Relaxed structures from a DFT study of W(CH3C(CH2)(CH3)N) adsorbed on Si-terminated tetragonal WSi2(112)

They can include metastable forms and reference structures, such as a clean host or a free molecule. Learned potentials proposed many of the starting structures, and made any amorphous part.

A slab (C4H8NSi60W25), relaxed in rev-vdW-DF2 with the first 48 atoms held:
98
Lattice="12.8777 0 0 -3.2607 9.6582 0 0 0 27.5" pbc="T T F"
Si 3.079 3.092 6
Si 9.518 3.092 6
Si -0.154 6.311 6
Si 6.285 6.311 6
Si 3.051 9.531 6
Si 9.49 9.531 6
Si 5.51 2.3 6.67
Si 11.949 2.3 6.67
Si 2.276 5.519 6.67
Si 8.715 5.519 6.67
Si -0.957 8.739 6.67
Si 5.482 8.739 6.67
W 1.479 1.485 7.322
W 7.918 1.485 7.322
W 4.685 4.705 7.322
W 11.124 4.705 7.322
W 1.451 7.924 7.322
W 7.89 7.924 7.322
Si 3.887 0.671 7.973
Si 10.326 0.671 7.973
Si 0.654 3.89 7.973
Si 7.093 3.89 7.973
Si 3.86 7.109 7.973
Si 10.299 7.109 7.973
Si 3.085 3.098 8.643
Si 9.524 3.098 8.643
Si -0.148 6.317 8.643
Si 6.29 6.317 8.643
Si 3.057 9.537 8.643
Si 9.496 9.537 8.643
W 5.493 2.283 9.294
W 11.932 2.283 9.294
W 2.26 5.503 9.294
W 8.699 5.503 9.294
W -0.973 8.722 9.294
W 5.465 8.722 9.294
Si 1.462 1.468 9.946
Si 7.901 1.468 9.946
Si 4.668 4.688 9.946
Si 11.107 4.688 9.946
Si 1.435 7.907 9.946
Si 7.874 7.907 9.946
Si 3.893 0.676 10.616
Si 10.332 0.676 10.616
Si 0.66 3.896 10.616
Si 7.099 3.896 10.616
Si 3.866 7.115 10.616
Si 10.304 7.115 10.616
W 3.049 9.522 11.248
W 3.086 3.095 11.296
W 9.513 3.084 11.279
W -0.15 6.306 11.27
W 6.279 6.33 11.29
W 9.491 9.531 11.268
Si 5.501 2.295 11.879
Si 11.941 2.289 11.879
Si 2.278 5.514 11.877
Si 8.707 5.525 11.892
Si -0.964 8.729 11.881
Si 5.482 8.726 11.906
Si 7.89 1.466 12.545
Si 1.425 7.896 12.736
Si 1.454 1.459 12.776
Si 4.68 4.689 12.802
Si 11.104 4.698 12.761
Si 7.869 7.916 12.828
W 7.127 3.903 13.136
W 3.918 0.681 13.181
W 10.34 0.71 13.187
W 0.679 3.921 13.184
W 3.887 7.148 13.196
W 10.319 7.126 13.179
Si 3.074 3.083 13.905
Si 9.51 3.101 13.906
Si -0.183 6.289 13.893
Si 6.319 6.288 13.906
Si 3.008 9.512 13.915
Si 9.477 9.511 13.889
Si 5.597 2.281 14.398
Si 12.008 2.339 14.376
Si 2.278 5.642 14.37
Si -0.88 8.737 14.374
Si 5.396 8.889 14.495
Si 8.86 5.434 14.56
W 7.921 1.68 15.174
N 8.156 2.802 16.548
H 6.24 4.707 16.456
C 9.002 5.152 16.465
H 10.081 4.94 16.593
H 8.824 6.124 16.959
C 8.176 4.066 17.241
C 6.725 4.545 17.43
H 6.148 3.789 17.983
H 6.706 5.49 17.995
H 9.858 3.465 18.492
C 8.836 3.851 18.617
H 8.258 3.122 19.202
H 8.881 4.798 19.174

A slab (C4H8NSi60W25), relaxed in rev-vdW-DF2 with the first 48 atoms held:
98
Lattice="12.8777 0 0 -3.2607 9.6582 0 0 0 27.5" pbc="T T F"
Si 3.079 3.092 6
Si 9.518 3.092 6
Si -0.154 6.311 6
Si 6.285 6.311 6
Si 3.051 9.531 6
Si 9.49 9.531 6
Si 5.51 2.3 6.67
Si 11.949 2.3 6.67
Si 2.276 5.519 6.67
Si 8.715 5.519 6.67
Si -0.957 8.739 6.67
Si 5.482 8.739 6.67
W 1.479 1.485 7.322
W 7.918 1.485 7.322
W 4.685 4.705 7.322
W 11.124 4.705 7.322
W 1.451 7.924 7.322
W 7.89 7.924 7.322
Si 3.887 0.671 7.973
Si 10.326 0.671 7.973
Si 0.654 3.89 7.973
Si 7.093 3.89 7.973
Si 3.86 7.109 7.973
Si 10.299 7.109 7.973
Si 3.085 3.098 8.643
Si 9.524 3.098 8.643
Si -0.148 6.317 8.643
Si 6.29 6.317 8.643
Si 3.057 9.537 8.643
Si 9.496 9.537 8.643
W 5.493 2.283 9.294
W 11.932 2.283 9.294
W 2.26 5.503 9.294
W 8.699 5.503 9.294
W -0.973 8.722 9.294
W 5.465 8.722 9.294
Si 1.462 1.468 9.946
Si 7.901 1.468 9.946
Si 4.668 4.688 9.946
Si 11.107 4.688 9.946
Si 1.435 7.907 9.946
Si 7.874 7.907 9.946
Si 3.893 0.676 10.616
Si 10.332 0.676 10.616
Si 0.66 3.896 10.616
Si 7.099 3.896 10.616
Si 3.866 7.115 10.616
Si 10.304 7.115 10.616
W 3.087 3.087 11.265
W 9.513 3.087 11.251
W -0.154 6.306 11.312
W 6.29 6.311 11.265
W 3.044 9.529 11.267
W 9.487 9.541 11.282
Si 5.511 2.3 11.874
Si 11.946 2.286 11.901
Si 2.271 5.508 11.875
Si 8.707 5.516 11.92
Si -0.984 8.743 11.889
Si 5.479 8.738 11.874
Si 11.109 4.691 12.547
Si 1.447 7.908 12.725
Si 1.453 1.474 12.796
Si 7.898 1.457 12.766
Si 4.661 4.67 12.781
Si 7.88 7.878 12.823
W 3.921 0.709 13.179
W 10.337 0.689 13.171
W 0.702 3.918 13.169
W 7.12 3.921 13.184
W 3.885 7.149 13.167
W 10.322 7.113 13.207
Si 3.075 3.073 13.89
Si 9.508 3.097 13.896
Si 6.263 6.27 13.859
Si 3.046 9.499 13.883
Si 9.493 9.512 13.896
Si -0.142 6.26 14.05
Si -0.742 8.662 14.349
Si 5.68 2.264 14.37
Si 11.929 2.329 14.443
Si 2.385 5.538 14.357
Si 5.587 8.741 14.376
Si 8.781 5.512 14.675
W 11.167 4.652 15.132
C 8.196 5.692 16.51
H 7.648 4.755 16.716
N 10.53 5.189 16.718
H 7.486 6.523 16.654
H 9.911 7.814 16.732
C 9.434 5.81 17.439
C 9.786 7.285 17.689
H -2.152 7.362 18.255
H 8.985 7.778 18.261
H 9.009 4.01 18.584
C 9.207 5.076 18.768
H 8.348 5.509 19.301
H 10.098 5.16 19.408

A slab (C4H8NSi60W25), relaxed in rev-vdW-DF2 with the first 48 atoms held:
98
Lattice="12.8777 0 0 -3.2607 9.6582 0 0 0 27.5" pbc="T T F"
Si 3.079 3.092 6
Si 9.518 3.092 6
Si -0.154 6.311 6
Si 6.285 6.311 6
Si 3.051 9.531 6
Si 9.49 9.531 6
Si 5.51 2.3 6.67
Si 11.949 2.3 6.67
Si 2.276 5.519 6.67
Si 8.715 5.519 6.67
Si -0.957 8.739 6.67
Si 5.482 8.739 6.67
W 1.479 1.485 7.322
W 7.918 1.485 7.322
W 4.685 4.705 7.322
W 11.124 4.705 7.322
W 1.451 7.924 7.322
W 7.89 7.924 7.322
Si 3.887 0.671 7.973
Si 10.326 0.671 7.973
Si 0.654 3.89 7.973
Si 7.093 3.89 7.973
Si 3.86 7.109 7.973
Si 10.299 7.109 7.973
Si 3.085 3.098 8.643
Si 9.524 3.098 8.643
Si -0.148 6.317 8.643
Si 6.29 6.317 8.643
Si 3.057 9.537 8.643
Si 9.496 9.537 8.643
W 5.493 2.283 9.294
W 11.932 2.283 9.294
W 2.26 5.503 9.294
W 8.699 5.503 9.294
W -0.973 8.722 9.294
W 5.465 8.722 9.294
Si 1.462 1.468 9.946
Si 7.901 1.468 9.946
Si 4.668 4.688 9.946
Si 11.107 4.688 9.946
Si 1.435 7.907 9.946
Si 7.874 7.907 9.946
Si 3.893 0.676 10.616
Si 10.332 0.676 10.616
Si 0.66 3.896 10.616
Si 7.099 3.896 10.616
Si 3.866 7.115 10.616
Si 10.304 7.115 10.616
W 3.085 3.092 11.265
W 9.518 3.087 11.312
W -0.161 6.31 11.266
W 6.281 6.322 11.282
W 3.047 9.526 11.251
W 9.498 9.525 11.266
Si 5.501 2.296 11.921
Si 11.943 2.288 11.876
Si 2.273 5.519 11.874
Si 8.688 5.524 11.889
Si -0.956 8.739 11.874
Si 5.48 8.725 11.901
Si 7.903 1.472 12.547
Si 11.119 4.688 12.726
Si 1.455 1.45 12.782
Si 4.675 4.659 12.821
Si 1.432 7.895 12.765
Si 7.864 7.912 12.797
W 3.915 0.702 13.184
W 10.374 0.698 13.169
W 0.679 3.929 13.167
W 7.116 3.894 13.207
W 3.869 7.128 13.171
W 10.333 7.148 13.179
Si 3.058 3.049 13.858
Si -0.158 6.277 13.882
Si 6.287 6.293 13.896
Si 3.042 9.536 13.896
Si 9.487 9.509 13.89
Si 9.532 3.042 14.048
Si 8.93 5.442 14.35
Si 12.063 2.313 14.357
Si 2.39 5.514 14.376
Si -0.777 8.695 14.37
Si 5.464 8.765 14.443
Si 5.576 2.29 14.676
W 7.965 1.432 15.131
C 4.994 2.467 16.513
H 4.452 1.528 16.723
N 7.329 1.972 16.716
H 4.279 3.294 16.659
H 6.701 4.596 16.714
C 6.234 2.594 17.437
C 6.583 4.073 17.676
H 7.526 4.157 18.235
H 5.784 4.568 18.249
H 5.817 0.802 18.598
C 6.014 1.869 18.773
H 5.157 2.304 19.306
H 6.907 1.96 19.409

A slab (C4H8NSi60W25), relaxed in rev-vdW-DF2 with the first 48 atoms held:
98
Lattice="12.8777 0 0 -3.2607 9.6582 0 0 0 27.5" pbc="T T F"
Si 3.079 3.092 6
Si 9.518 3.092 6
Si -0.154 6.311 6
Si 6.285 6.311 6
Si 3.051 9.531 6
Si 9.49 9.531 6
Si 5.51 2.3 6.67
Si 11.949 2.3 6.67
Si 2.276 5.519 6.67
Si 8.715 5.519 6.67
Si -0.957 8.739 6.67
Si 5.482 8.739 6.67
W 1.479 1.485 7.322
W 7.918 1.485 7.322
W 4.685 4.705 7.322
W 11.124 4.705 7.322
W 1.451 7.924 7.322
W 7.89 7.924 7.322
Si 3.887 0.671 7.973
Si 10.326 0.671 7.973
Si 0.654 3.89 7.973
Si 7.093 3.89 7.973
Si 3.86 7.109 7.973
Si 10.299 7.109 7.973
Si 3.085 3.098 8.643
Si 9.524 3.098 8.643
Si -0.148 6.317 8.643
Si 6.29 6.317 8.643
Si 3.057 9.537 8.643
Si 9.496 9.537 8.643
W 5.493 2.283 9.294
W 11.932 2.283 9.294
W 2.26 5.503 9.294
W 8.699 5.503 9.294
W -0.973 8.722 9.294
W 5.465 8.722 9.294
Si 1.462 1.468 9.946
Si 7.901 1.468 9.946
Si 4.668 4.688 9.946
Si 11.107 4.688 9.946
Si 1.435 7.907 9.946
Si 7.874 7.907 9.946
Si 3.893 0.676 10.616
Si 10.332 0.676 10.616
Si 0.66 3.896 10.616
Si 7.099 3.896 10.616
Si 3.866 7.115 10.616
Si 10.304 7.115 10.616
W 3.048 9.524 11.248
W 3.085 3.095 11.296
W 9.515 3.086 11.284
W -0.15 6.306 11.27
W 6.278 6.328 11.287
W 9.492 9.529 11.27
Si 5.5 2.294 11.885
Si 11.939 2.29 11.873
Si 2.274 5.516 11.876
Si 8.703 5.528 11.904
Si -0.964 8.728 11.882
Si 5.484 8.724 11.903
Si 7.89 1.464 12.542
Si 11.121 4.705 12.741
Si 1.426 7.893 12.739
Si 1.459 1.454 12.765
Si 4.679 4.684 12.793
Si 7.865 7.911 12.836
W 7.125 3.899 13.14
W 3.916 0.685 13.182
W 10.34 0.713 13.188
W 0.679 3.92 13.183
W 3.882 7.148 13.193
W 10.324 7.126 13.183
Si 3.078 3.076 13.907
Si 9.517 3.104 13.901
Si -0.17 6.279 13.895
Si 6.312 6.272 13.9
Si 3.006 9.508 13.91
Si 9.484 9.491 13.892
Si 5.609 2.28 14.423
Si 12.079 2.265 14.36
Si 2.328 5.587 14.369
Si -0.835 8.701 14.375
Si 5.397 8.886 14.484
Si 8.931 5.39 14.58
W 7.953 1.664 15.173
N 8.448 2.714 16.535
H 10.973 3.787 16.497
C 8.61 5.204 16.489
H 7.533 5.422 16.598
H 9.152 6.016 17.004
C 8.921 3.871 17.252
C 10.441 3.733 17.46
H 10.676 2.769 17.934
H 10.81 4.545 18.104
H 7.123 3.959 18.48
C 8.212 3.915 18.619
H 8.453 3.012 19.199
H 8.533 4.799 19.189
